Relaxed structures from a DFT study of these cases:
- a Si dangling bond (backed by two Si and one O) with added H near the interface of La-doped HfO2/SiO2 on Si(001)
- a Si dangling bond (backed by two Si and one O) near the interface of La-doped HfO2/SiO2 on Si(001)

They can include metastable forms and reference structures, such as a clean host or a free molecule. Learned potentials proposed many of the starting structures, and made any amorphous part.

A periodic cell (H5Hf29La4O128Si122, charge -1), relaxed in r2SCAN:
288
Lattice="10.8885 0 0 0 10.8885 0 -0.2157 0.2866 38.3443" pbc="T T T"
Si 7.388 1.505 0.135
Si 6.438 6.589 0.336
Si 3.579 9.459 0.296
Si 1.669 6.987 0.441
Si 9.285 3.962 0.48
Si 4.311 4.341 0.516
Si 9.965 10.023 0.501
Si 0.705 0.942 0.617
Si 5.569 2.617 1.461
Si 5.337 8.313 1.532
Si 0 8.17 1.62
Si 8.025 5.492 1.711
Si 2.525 0.021 1.768
Si 8.269 0.086 1.79
Si 10.78 2.768 1.832
Si 2.789 5.509 1.859
Si 4.092 1.4 2.888
Si 6.733 4.043 3.038
Si 9.458 6.868 2.99
Si 6.753 9.591 2.962
Si 1.336 4.127 3.095
Si 4.098 6.966 3.114
Si 1.27 9.488 3.126
Si 9.461 1.478 3.257
Si 5.376 0.049 4.34
Si 2.795 2.749 4.314
Si 5.412 5.491 4.389
Si 10.817 5.51 4.387
Si 8.101 8.234 4.361
Si 10.834 10.88 4.44
Si 8.054 2.807 4.521
Si 2.675 8.218 4.488
Si 1.604 1.171 5.561
Si 6.68 1.407 5.794
Si 4.019 4.155 5.755
Si 9.39 4.252 5.786
Si 1.275 6.853 5.792
Si 6.759 6.871 5.764
Si 4.055 9.596 5.778
Si 9.433 9.581 5.789
H 0.657 2.158 6.444
Si 8.069 0.052 7.123
Si 5.344 2.803 7.143
Si 2.637 5.483 7.12
Si 5.387 8.217 7.103
Si 10.803 8.237 7.139
Si 8.085 5.559 7.172
Si 2.74 10.898 7.178
Si 10.525 3.075 7.381
Si 9.365 1.43 8.533
Si 3.996 1.458 8.526
Si 6.725 4.156 8.503
Si 3.999 6.865 8.47
Si 9.459 6.9 8.526
Si 1.284 9.595 8.504
Si 6.718 9.595 8.492
Si 1.276 4.215 8.556
Si 10.819 0.11 9.833
Si 5.349 5.519 9.849
Si 5.384 0.098 9.85
Si 2.602 2.792 9.864
Si 8.026 2.767 9.891
Si 10.824 5.564 9.89
Si 2.646 8.212 9.856
Si 8.083 8.261 9.855
Si 9.445 4.143 11.149
Si 3.97 4.15 11.2
Si 6.722 6.886 11.21
Si 4.015 9.621 11.165
Si 9.431 9.666 11.176
Si 6.658 1.45 11.32
Si 1.255 1.458 11.267
Si 1.296 6.882 11.288
Si 8.079 5.445 12.499
Si 5.372 8.295 12.541
Si 10.793 8.326 12.518
Si 8.107 0.103 12.609
Si 10.748 2.86 12.603
Si 2.651 5.442 12.633
Si 2.683 10.969 12.552
Si 5.215 2.799 12.658
Si 9.461 6.85 13.757
Si 6.668 4.167 13.913
Si 4.035 6.897 13.87
Si 1.28 9.667 13.883
Si 9.403 1.522 14.004
Si 6.745 9.626 13.959
Si 3.867 1.434 14.114
Si 1.275 4.075 14.073
Si 0.287 0.491 15.119
Si 0.206 5.869 15.13
Si 7.915 7.929 15.105
Si 2.463 8.067 15.129
Si 5.614 5.807 15.213
Si 5.591 0.315 15.291
Si 7.745 2.631 15.322
Si 1.958 2.192 15.443
O 1.329 6.977 15.589
O 6.781 6.89 15.691
O 6.671 1.462 15.779
H 5.007 5.243 16.448
O 8.856 8.39 16.376
O 3.161 8.582 16.525
H 10.772 10.884 16.453
O 10.441 5.459 16.572
O 8.2 3.417 16.695
O 5.028 10.493 16.664
O 2.008 2.371 17.126
Si 3.777 9.788 17.386
O 2.618 10.834 17.722
Si 8.888 8.329 17.97
Si 10.498 5.646 18.15
Si 8.127 3.971 18.204
Si 1.899 1.261 18.331
O 7.222 5.311 18.373
O 7.411 7.989 18.526
O 9.413 9.753 18.48
O 9.864 7.12 18.583
O 0.354 0.837 18.666
O 9.606 4.422 18.721
O 1.091 5.611 18.797
O 4.304 9.184 18.807
O 7.51 2.811 19.127
O 5.173 6.705 19.094
Si 6.795 6.635 19.2
Si 10.29 10.69 19.468
O 2.582 1.684 19.738
Si 4.259 7.857 19.758
O 5.72 0.975 19.898
O 2.786 7.228 20.036
O 3.196 4.664 20.146
Si 2.035 5.784 20.096
Si 6.552 2.281 20.304
O 0.307 9.576 20.279
O 9.351 0.585 20.491
O 5.57 3.56 20.695
O 7.266 6.674 20.749
O 2.857 9.891 20.904
O 5.087 8.462 21.04
Hf 4.739 10.594 21.067
O 0.576 3.102 21.255
Si 4.25 4.293 21.321
O 1.048 5.67 21.409
La 9.919 7.412 21.468
Si 1.392 9.785 21.51
O 9.477 5.003 21.587
Hf 2.111 1.954 21.669
O 7.432 2.095 21.66
O 8.451 9.18 21.654
Si 0.037 4.418 21.976
O 4.901 5.566 22.08
Hf 8.337 0.278 22.155
O 1.06 0.31 22.265
O 3.926 0.945 22.338
Hf 6.769 8.288 22.322
O 3.434 3.42 22.403
O 1.065 8.549 22.45
O 6.293 10.397 22.382
La 7.316 4.593 22.488
O 7.808 6.799 23.154
O 9.607 0.551 23.588
O 0.012 4.155 23.56
O 2.627 6.81 23.709
O 10.205 7.397 23.753
O 5.282 8.123 23.836
O 1.956 1.986 23.948
Hf 4.473 6.362 23.922
O 5.787 2.565 24.076
Hf 3.994 1.766 24.212
O 7.564 9.112 24.341
Hf 0.467 0.798 24.542
O 6.187 5.154 24.464
Hf 1.129 7.866 24.456
Hf 8.634 7.466 24.968
O 1.345 9.914 24.96
O 4.161 10.814 25.017
Hf 5.863 9.725 25.257
Hf 10.714 4.291 25.523
O 0.78 6.041 25.466
O 8.986 5.469 25.572
O 10.387 2.159 25.735
Hf 5.994 3.668 25.782
O 4.175 5.854 25.862
O 4.209 2.681 26.181
O 9.86 8.454 26.231
O 2.243 7.931 26.306
O 7.702 2.96 26.403
O 4.812 8.666 26.571
Hf 2.777 9.872 26.568
O 6.669 10.893 26.641
O 1.887 0.866 26.75
O 1.529 3.995 26.801
Hf 2.317 5.934 26.787
O 7.431 7.394 26.817
Hf 9.168 1.977 27.434
O 6.323 5.035 27.351
Hf 5.397 6.854 27.351
O 9.878 4.091 27.535
Hf 8.307 5.455 27.546
O 9.693 10.905 27.72
Hf 3.199 1.976 27.829
O 4.079 10.885 27.948
Hf 9.024 8.787 27.991
O 3.798 5.951 28.295
O 1.087 6.13 28.412
O 1.74 9.552 28.421
Hf 6.159 0.34 28.527
O 9.248 6.813 28.684
O -0.137 2.137 28.8
Hf 0.68 4.051 28.802
O 7.625 1.775 28.941
O 7.427 9.599 29.02
O 5.05 2.12 29.05
Hf 0.369 11.055 29.135
O 2.522 3.384 29.152
O 5.788 7.221 29.29
O 8.036 4.649 29.432
O 10.364 9.159 29.479
O 2.283 0.917 29.583
Hf 1.162 7.729 29.709
O 3.228 8.01 29.82
Hf 3.26 10.029 29.978
Hf 6.713 3.285 30.135
O 5.269 10.21 30.146
Hf 4.14 6.165 30.243
O 5.117 4.425 30.521
Hf 6.479 8.622 30.629
O -0.044 4.637 30.651
O 2.184 5.79 30.842
Hf 9.095 5.886 30.823
O 8.117 7.611 30.896
O -0.163 7.145 31.027
O -0.075 0.52 31.144
La 3.598 2.338 31.157
O 1.512 9.239 31.197
O 6.123 1.993 31.645
O 1.193 2.897 31.732
O 5.129 7.428 31.742
O 7.873 4.251 31.84
Si 1.354 4.676 31.8
O 3.367 10.882 31.865
La 9.783 8.97 31.992
Si 0.071 1.774 32.166
O 9.459 2.318 32.287
O 7.261 9.587 32.449
O 2.959 4.299 32.537
O 9.266 6.519 32.929
Si 8.501 3.367 33.056
O 0.675 5.228 33.149
Hf 2.31 9.684 33.073
Si 6.043 1.951 33.272
Si 4.65 7.424 33.311
O 3.118 7.914 33.351
O 4.834 3.023 33.601
O 0.56 1.305 33.661
O 4.817 5.849 33.734
O 5.779 0.445 33.798
Si 3.99 4.44 33.78
O 7.398 2.539 33.899
Si 10.158 5.591 33.878
O 0.321 9.709 33.866
Si 6.498 9.852 33.869
O 9.347 4.202 34.125
O 5.524 8.553 34.091
O 3.084 10.645 34.621
Si 0.071 11.074 34.766
O 9.447 0.53 35.226
O 3.274 4.435 35.193
O 7.43 9.881 35.202
O 10.514 6.173 35.331
Si 2.647 0.39 36.021
O 2.78 2.008 36.012
O 1.022 10.994 36.067
Si 8.277 10.819 36.228
Si 2.516 3.566 36.317
O 0.964 4.043 36.296
Si 0.131 5.398 36.661
O 7.285 0.982 37.001
O 3.499 10.617 37.236
O 9.085 9.962 37.343
O 1.047 6.459 37.435
H 6.863 7.397 37.443
O 9.743 5.002 37.546
H 0.835 1.793 37.645
O 3.164 3.932 37.725
O 8.094 3.103 38.172
O 5.102 5.748 38.189
O 2.442 8.456 38.225

A periodic cell (H5Hf29La4O128Si122, charge -1), relaxed in r2SCAN:
288
Lattice="10.8885 0 0 0 10.8885 0 -0.2157 0.2866 38.3443" pbc="T T T"
Si 7.352 1.506 0.139
Si 6.425 6.598 0.329
Si 3.561 9.48 0.292
Si 1.651 7.02 0.447
Si 9.252 3.97 0.465
Si 4.298 4.35 0.517
Si 9.953 10.038 0.499
Si 0.689 0.964 0.605
Si 5.542 2.63 1.492
Si 5.322 8.325 1.522
Si 10.876 8.198 1.644
Si 8.012 5.506 1.706
Si 2.503 0.041 1.769
Si 8.248 0.093 1.786
Si 10.757 2.784 1.817
Si 2.774 5.531 1.848
Si 4.051 1.416 2.92
Si 6.739 4.05 3.05
Si 9.451 6.866 2.996
Si 6.734 9.598 2.958
Si 1.309 4.159 3.074
Si 4.083 6.982 3.107
Si 9.431 1.493 3.242
Si 1.258 9.523 3.153
Si 5.363 0.056 4.346
Si 2.709 2.773 4.343
Si 5.404 5.5 4.388
Si 10.783 5.495 4.412
Si 8.09 8.232 4.358
Si 10.814 0.052 4.467
Si 2.67 8.237 4.495
Si 8.081 2.842 4.552
Si 1.365 1.405 5.722
Si 4.006 4.158 5.747
Si 6.683 1.416 5.776
Si 6.782 6.843 5.762
Si 1.268 6.855 5.776
Si 4.04 9.618 5.802
Si 9.425 9.585 5.779
Si 9.545 4.111 5.89
Si 5.344 2.797 7.135
Si 2.641 5.506 7.121
Si 8.136 5.508 7.148
Si 5.397 8.213 7.106
Si 10.806 8.234 7.133
Si 8.048 10.938 7.123
Si 2.66 0.085 7.163
Si 0.104 2.618 7.289
H 1.075 1.55 8.25
Si 9.375 1.413 8.499
Si 3.992 1.455 8.52
Si 1.304 4.193 8.524
Si 6.72 4.165 8.487
Si 4.014 6.869 8.471
Si 9.451 6.9 8.513
Si 1.286 9.595 8.498
Si 6.721 9.582 8.496
Si 5.385 0.093 9.84
Si 10.83 0.124 9.817
Si 2.646 8.207 9.848
Si 2.613 2.793 9.868
Si 8.023 2.765 9.856
Si 5.36 5.518 9.853
Si 10.824 5.548 9.85
Si 8.093 8.257 9.865
Si 9.453 4.128 11.129
Si 3.997 4.129 11.205
Si 6.734 6.881 11.21
Si 4.021 9.614 11.162
Si 9.467 9.656 11.175
Si 6.682 1.431 11.298
Si 1.264 1.455 11.261
Si 1.309 6.847 11.261
Si 8.094 5.433 12.491
Si 5.38 8.288 12.543
Si 10.809 8.288 12.508
Si 10.76 2.846 12.596
Si 2.669 5.424 12.626
Si 2.69 10.961 12.551
Si 8.126 10.973 12.604
Si 5.255 2.788 12.655
Si 9.477 6.828 13.76
Si 6.695 4.154 13.916
Si 4.044 6.883 13.868
Si 1.295 9.64 13.872
Si 9.416 1.507 14.001
Si 6.758 9.618 13.958
Si 3.892 1.419 14.103
Si 1.286 4.064 14.066
Si 0.302 0.47 15.104
Si 0.221 5.853 15.134
Si 7.928 7.916 15.098
Si 2.475 8.05 15.132
Si 5.628 5.793 15.207
Si 5.608 0.305 15.294
Si 7.764 2.617 15.328
Si 1.973 2.175 15.426
O 1.341 6.962 15.599
O 6.791 6.88 15.685
O 6.686 1.451 15.786
H 5.023 5.229 16.443
O 8.866 8.379 16.372
H 10.791 10.868 16.443
O 3.177 8.57 16.524
O 10.455 5.439 16.574
O 8.22 3.404 16.701
O 5.035 10.488 16.666
O 2.021 2.351 17.109
Si 3.787 9.777 17.387
O 2.622 10.815 17.726
Si 8.898 8.319 17.965
Si 8.14 3.961 18.208
Si 10.51 5.636 18.151
Si 1.904 1.25 18.321
O 7.233 5.301 18.373
O 7.422 7.977 18.523
O 9.418 9.745 18.476
O 9.876 7.112 18.579
O 0.357 0.831 18.657
O 9.617 4.416 18.729
O 1.102 5.602 18.798
O 4.318 9.175 18.808
O 7.521 2.802 19.13
O 5.184 6.695 19.096
Si 6.806 6.626 19.2
Si 10.296 10.684 19.462
O 2.583 1.681 19.729
Si 4.269 7.848 19.759
O 5.726 0.971 19.899
O 2.797 7.221 20.038
O 3.204 4.656 20.148
Si 2.044 5.777 20.098
Si 6.56 2.275 20.306
O 0.314 9.571 20.273
O 9.358 0.577 20.487
O 5.58 3.555 20.697
O 7.276 6.668 20.749
O 2.865 9.886 20.898
O 5.095 8.455 21.042
Hf 4.746 10.587 21.066
O 0.581 3.098 21.256
Si 4.259 4.287 21.323
O 1.055 5.665 21.409
La 9.926 7.408 21.466
Si 1.4 9.78 21.503
O 9.484 5 21.589
Hf 2.116 1.947 21.662
O 7.44 2.09 21.663
O 8.459 9.175 21.656
Si 0.043 4.414 21.976
O 4.908 5.56 22.081
Hf 8.348 0.274 22.155
O 1.067 0.305 22.257
O 3.93 0.938 22.334
Hf 6.776 8.285 22.323
O 3.444 3.411 22.403
O 1.074 8.543 22.443
O 6.301 10.393 22.38
La 7.323 4.589 22.492
O 7.811 6.796 23.157
O 9.617 0.55 23.588
O 0.015 4.152 23.561
O 2.632 6.804 23.704
O 10.208 7.404 23.754
O 5.285 8.123 23.837
O 1.958 1.984 23.942
Hf 4.478 6.361 23.922
O 5.791 2.564 24.078
Hf 3.997 1.766 24.205
O 7.567 9.113 24.342
Hf 1.137 7.863 24.449
Hf 0.474 0.8 24.548
O 6.189 5.153 24.465
Hf 8.637 7.469 24.97
O 1.348 9.91 24.954
O 4.162 10.813 25.012
Hf 5.864 9.726 25.255
Hf 10.714 4.291 25.523
O 0.783 6.04 25.462
O 8.988 5.472 25.571
O 10.385 2.16 25.737
Hf 5.991 3.669 25.783
O 4.176 5.855 25.861
O 4.206 2.683 26.177
O 9.856 8.458 26.238
O 2.246 7.93 26.302
O 7.702 2.97 26.407
O 4.811 8.67 26.57
Hf 2.775 9.873 26.564
O 6.666 10.899 26.638
O 1.886 0.87 26.729
O 1.529 3.993 26.801
Hf 2.317 5.934 26.785
O 7.428 7.394 26.817
Hf 9.165 1.98 27.436
O 6.318 5.037 27.354
Hf 5.395 6.857 27.351
O 9.878 4.094 27.534
Hf 8.302 5.453 27.542
O 9.687 10.908 27.724
Hf 3.189 1.981 27.821
O 4.07 10.892 27.943
Hf 9.015 8.788 27.993
O 3.794 5.954 28.294
O 1.081 6.133 28.407
O 1.73 9.558 28.416
Hf 6.151 0.345 28.524
O 9.241 6.812 28.685
O -0.141 2.139 28.801
Hf 0.675 4.055 28.803
O 7.617 1.777 28.941
O 5.043 2.126 29.046
O 7.418 9.604 29.019
Hf 0.359 11.056 29.142
O 2.517 3.387 29.151
O 5.781 7.226 29.29
O 8.034 4.647 29.429
O 10.355 9.16 29.482
O 2.274 0.921 29.577
Hf 1.154 7.732 29.705
O 3.219 8.015 29.815
Hf 3.251 10.034 29.975
Hf 6.705 3.29 30.131
O 5.259 10.217 30.143
Hf 4.133 6.17 30.242
O 5.11 4.431 30.518
O -0.051 4.641 30.649
Hf 6.47 8.629 30.628
O 2.175 5.797 30.838
Hf 9.087 5.891 30.818
O 8.108 7.617 30.893
O -0.169 7.148 31.026
O -0.084 0.526 31.148
La 3.59 2.345 31.151
O 1.504 9.248 31.191
O 6.113 2.003 31.645
O 1.185 2.904 31.733
O 5.117 7.437 31.741
O 7.861 4.263 31.838
Si 1.346 4.682 31.798
O 3.358 10.889 31.862
La 9.772 8.97 31.992
Si 0.06 1.783 32.166
O 9.448 2.332 32.281
O 7.25 9.593 32.449
O 2.952 4.307 32.532
O 9.258 6.529 32.926
Si 8.491 3.379 33.053
O 0.668 5.236 33.147
Hf 2.298 9.694 33.07
Si 6.033 1.961 33.271
Si 4.638 7.434 33.309
O 3.105 7.924 33.349
O 4.825 3.034 33.603
O 0.542 1.318 33.665
O 4.806 5.86 33.732
O 5.77 0.455 33.797
Si 3.98 4.45 33.777
O 7.389 2.55 33.897
Si 10.15 5.601 33.874
O 0.308 9.72 33.863
Si 6.486 9.861 33.868
O 9.339 4.212 34.123
O 5.51 8.563 34.09
O 3.07 10.656 34.619
Si 0.054 11.083 34.765
O 9.43 0.538 35.228
O 3.257 4.451 35.188
O 7.416 9.887 35.202
O 10.507 6.188 35.325
Si 2.63 0.406 36.016
O 2.755 2.024 35.997
O 1.007 11.002 36.066
Si 8.259 10.827 36.229
Si 2.503 3.581 36.315
O 0.956 4.068 36.31
Si 0.104 5.414 36.664
O 7.262 0.986 37.001
O 3.483 10.645 37.236
O 9.069 9.971 37.345
H 6.847 7.404 37.434
O 9.702 4.995 37.518
O 0.989 6.486 37.459
H 0.834 1.804 37.634
O 3.167 3.932 37.719
O 8.043 3.115 38.178
O 5.094 5.752 38.188
O 2.417 8.484 38.21

A periodic cell (H5Hf29La4O128Si122, charge -1), relaxed in r2SCAN:
288
Lattice="10.8885 0 0 0 10.8885 0 -0.2157 0.2866 38.3443" pbc="T T T"
Si 7.366 1.523 0.128
Si 6.429 6.621 0.314
Si 3.569 9.498 0.288
Si 1.659 7.038 0.438
Si 9.261 3.991 0.457
Si 4.309 4.368 0.5
Si 9.964 10.067 0.482
Si 0.7 0.988 0.595
Si 5.55 2.642 1.468
Si 5.331 8.345 1.518
Si -0.003 8.235 1.625
Si 8.017 5.529 1.689
Si 2.509 0.059 1.764
Si 8.26 0.11 1.776
Si 10.769 2.806 1.808
Si 2.788 5.548 1.835
Si 4.065 1.431 2.906
Si 6.734 4.073 3.024
Si 9.447 6.915 2.959
Si 6.744 9.62 2.954
Si 1.331 4.172 3.063
Si 4.09 7 3.101
Si 9.45 1.503 3.232
Si 1.258 9.551 3.155
Si 5.377 0.078 4.344
Si 2.743 2.791 4.339
Si 10.818 5.575 4.348
Si 5.412 5.516 4.38
Si 8.095 8.257 4.359
Si 10.82 0.076 4.49
Si 8.062 2.837 4.513
Si 2.669 8.253 4.486
Si 1.401 1.434 5.728
Si 4.026 4.175 5.749
Si 9.477 4.247 5.741
Si 6.697 1.426 5.788
Si 1.282 6.875 5.789
Si 6.774 6.864 5.756
Si 4.044 9.625 5.783
Si 9.431 9.601 5.788
Si 0.065 2.913 6.963
Si 5.348 2.807 7.141
Si 2.645 5.497 7.128
Si 5.36 8.196 7.115
Si 10.81 8.246 7.144
Si 8.004 10.889 7.115
Si 2.691 0.08 7.153
Si 8.128 5.541 7.156
H 10.011 1.999 7.726
Si 4.002 1.449 8.529
Si 1.304 4.159 8.504
Si 6.733 4.171 8.488
Si 3.996 6.851 8.485
Si 9.468 6.894 8.527
Si 1.315 9.596 8.502
Si 6.695 9.558 8.496
Si 8.913 0.882 9.049
Si 5.391 0.088 9.849
Si 10.828 5.517 9.849
Si 2.616 2.779 9.872
Si 7.98 2.785 9.913
Si 5.365 5.513 9.85
Si 2.648 8.2 9.862
Si 8.092 8.247 9.861
Si -0.011 10.934 9.903
Si 9.456 4.117 11.143
Si 4 4.119 11.205
Si 6.745 6.862 11.216
Si 4.026 9.607 11.171
Si 9.46 9.618 11.193
Si 1.288 1.439 11.288
Si 6.663 1.429 11.319
Si 1.309 6.82 11.269
Si 8.088 5.407 12.503
Si 10.802 8.227 12.525
Si 5.387 8.275 12.542
Si 10.754 2.826 12.601
Si 2.671 5.404 12.62
Si 2.697 10.935 12.572
Si 8.125 10.967 12.581
Si 5.207 2.762 12.677
Si 9.463 6.79 13.787
Si 6.667 4.139 13.914
Si 4.034 6.875 13.86
Si 1.28 9.614 13.873
Si 9.398 1.489 14
Si 6.763 9.617 13.952
Si 3.868 1.406 14.132
Si 1.284 4.049 14.063
Si 0.285 0.45 15.099
Si 0.217 5.831 15.142
Si 7.914 7.906 15.098
Si 2.462 8.033 15.132
Si 5.614 5.787 15.204
Si 5.603 0.292 15.295
Si 7.749 2.607 15.322
Si 1.952 2.155 15.43
O 1.335 6.941 15.611
O 6.768 6.881 15.688
O 6.678 1.44 15.791
H 5.006 5.218 16.436
O 8.855 8.366 16.372
H 10.771 10.847 16.436
O 3.172 8.549 16.525
O 10.47 5.395 16.584
O 8.214 3.394 16.693
O 5.043 10.459 16.665
O 2.002 2.339 17.113
Si 3.786 9.759 17.382
O 2.628 10.807 17.719
Si 8.892 8.3 17.963
Si 8.132 3.946 18.202
Si 10.505 5.612 18.157
Si 1.9 1.233 18.319
O 7.226 5.287 18.37
O 7.416 7.963 18.528
O 9.414 9.723 18.479
O 9.868 7.091 18.574
O 0.356 0.806 18.657
O 9.605 4.397 18.736
O 1.093 5.586 18.815
O 4.31 9.161 18.809
O 7.508 2.787 19.121
O 5.178 6.679 19.098
Si 6.801 6.609 19.2
Si 10.29 10.665 19.462
O 2.577 1.666 19.728
Si 4.265 7.834 19.758
O 5.717 0.961 19.899
O 2.793 7.207 20.044
Si 2.041 5.765 20.107
O 3.197 4.64 20.157
Si 6.553 2.265 20.302
O 0.306 9.554 20.279
O 9.353 0.564 20.483
O 5.577 3.546 20.699
O 7.27 6.651 20.751
O 2.857 9.877 20.898
O 5.09 8.442 21.041
Hf 4.74 10.573 21.061
O 0.581 3.091 21.259
Si 4.256 4.275 21.327
O 1.056 5.658 21.423
La 9.924 7.398 21.464
Si 1.394 9.771 21.506
O 9.483 4.991 21.597
Hf 2.114 1.935 21.658
O 7.436 2.08 21.657
O 8.454 9.163 21.653
Si 0.043 4.406 21.982
Hf 8.341 0.263 22.149
O 4.901 5.551 22.085
O 1.06 0.298 22.256
O 3.927 0.925 22.333
Hf 6.772 8.274 22.32
O 3.445 3.396 22.409
O 6.295 10.382 22.377
La 7.32 4.58 22.491
O 1.071 8.537 22.45
O 7.805 6.787 23.159
O 9.607 0.544 23.584
O 0.021 4.142 23.566
O 2.627 6.801 23.717
O 10.205 7.394 23.751
O 5.282 8.118 23.835
O 1.956 1.973 23.944
Hf 4.474 6.357 23.922
O 5.795 2.556 24.078
Hf 3.996 1.765 24.197
O 7.565 9.107 24.34
Hf 0.463 0.795 24.54
O 6.184 5.147 24.466
Hf 1.128 7.863 24.456
Hf 8.634 7.462 24.966
O 1.343 9.912 24.959
O 4.155 10.813 25.013
Hf 5.862 9.727 25.248
Hf 10.716 4.289 25.524
O 0.777 6.042 25.47
O 8.986 5.465 25.568
O 10.384 2.157 25.734
Hf 5.989 3.664 25.784
O 4.177 5.855 25.864
O 4.202 2.679 26.172
O 9.86 8.452 26.232
O 2.246 7.932 26.306
O 7.704 2.973 26.412
O 4.816 8.67 26.568
Hf 2.777 9.873 26.563
O 6.665 10.902 26.629
O 1.874 0.861 26.76
O 1.533 3.992 26.801
Hf 2.318 5.936 26.784
O 7.431 7.387 26.815
Hf 5.397 6.857 27.348
Hf 9.168 1.979 27.434
O 6.315 5.034 27.354
O 9.882 4.093 27.534
Hf 8.301 5.448 27.537
O 9.692 10.906 27.716
Hf 3.193 1.981 27.822
O 4.076 10.891 27.942
Hf 9.023 8.784 27.989
O 3.795 5.959 28.295
O 1.085 6.133 28.408
O 1.744 9.551 28.421
Hf 6.156 0.344 28.516
O 9.242 6.807 28.682
O -0.137 2.14 28.798
Hf 0.679 4.055 28.801
O 7.623 1.773 28.939
O 5.049 2.126 29.043
O 7.422 9.601 29.008
Hf 0.372 11.056 29.124
O 2.522 3.388 29.151
O 5.788 7.224 29.289
O 8.037 4.644 29.426
O 10.367 9.16 29.473
O 2.283 0.922 29.582
Hf 1.167 7.731 29.706
O 3.23 8.016 29.825
Hf 3.261 10.035 29.976
Hf 6.71 3.288 30.127
O 5.269 10.22 30.14
Hf 4.142 6.17 30.241
O 5.116 4.43 30.518
O -0.046 4.644 30.648
Hf 6.478 8.63 30.622
O 2.181 5.801 30.837
Hf 9.092 5.894 30.81
O 8.118 7.623 30.889
O -0.164 7.15 31.02
O -0.076 0.527 31.135
La 3.597 2.345 31.149
O 1.509 9.244 31.198
O 6.119 2.004 31.643
O 1.193 2.907 31.727
O 5.129 7.439 31.739
O 7.869 4.262 31.834
Si 1.352 4.685 31.793
O 3.368 10.886 31.864
La 9.784 8.977 31.981
Si 0.069 1.783 32.155
O 9.457 2.33 32.278
O 7.258 9.598 32.444
O 2.96 4.309 32.528
O 9.263 6.53 32.918
Si 8.5 3.38 33.049
O 0.676 5.237 33.144
Hf 2.306 9.693 33.069
Si 6.041 1.964 33.269
Si 4.65 7.437 33.307
O 3.117 7.925 33.352
O 4.834 3.037 33.604
O 0.556 1.317 33.653
O 4.82 5.862 33.729
O 5.776 0.459 33.796
Si 3.99 4.455 33.771
O 7.398 2.551 33.894
Si 10.157 5.604 33.866
O 0.315 9.721 33.865
Si 6.495 9.866 33.862
O 9.348 4.214 34.119
O 5.522 8.566 34.089
O 3.076 10.662 34.619
Si 0.063 11.089 34.757
O 9.439 0.552 35.216
O 3.264 4.462 35.181
O 7.425 9.897 35.197
O 10.512 6.199 35.315
Si 2.635 0.418 36.01
O 2.76 2.037 35.993
O 1.012 11.015 36.062
Si 8.268 10.842 36.216
Si 2.508 3.594 36.306
O 0.962 4.084 36.304
Si 0.111 5.432 36.654
O 7.274 1.003 36.992
O 3.489 10.664 37.236
O 9.079 9.99 37.334
H 6.849 7.432 37.421
O 9.711 5.015 37.512
O 0.993 6.506 37.451
H 0.85 1.828 37.626
O 3.17 3.95 37.711
O 8.056 3.132 38.17
O 5.101 5.772 38.172
O 2.432 8.497 38.204
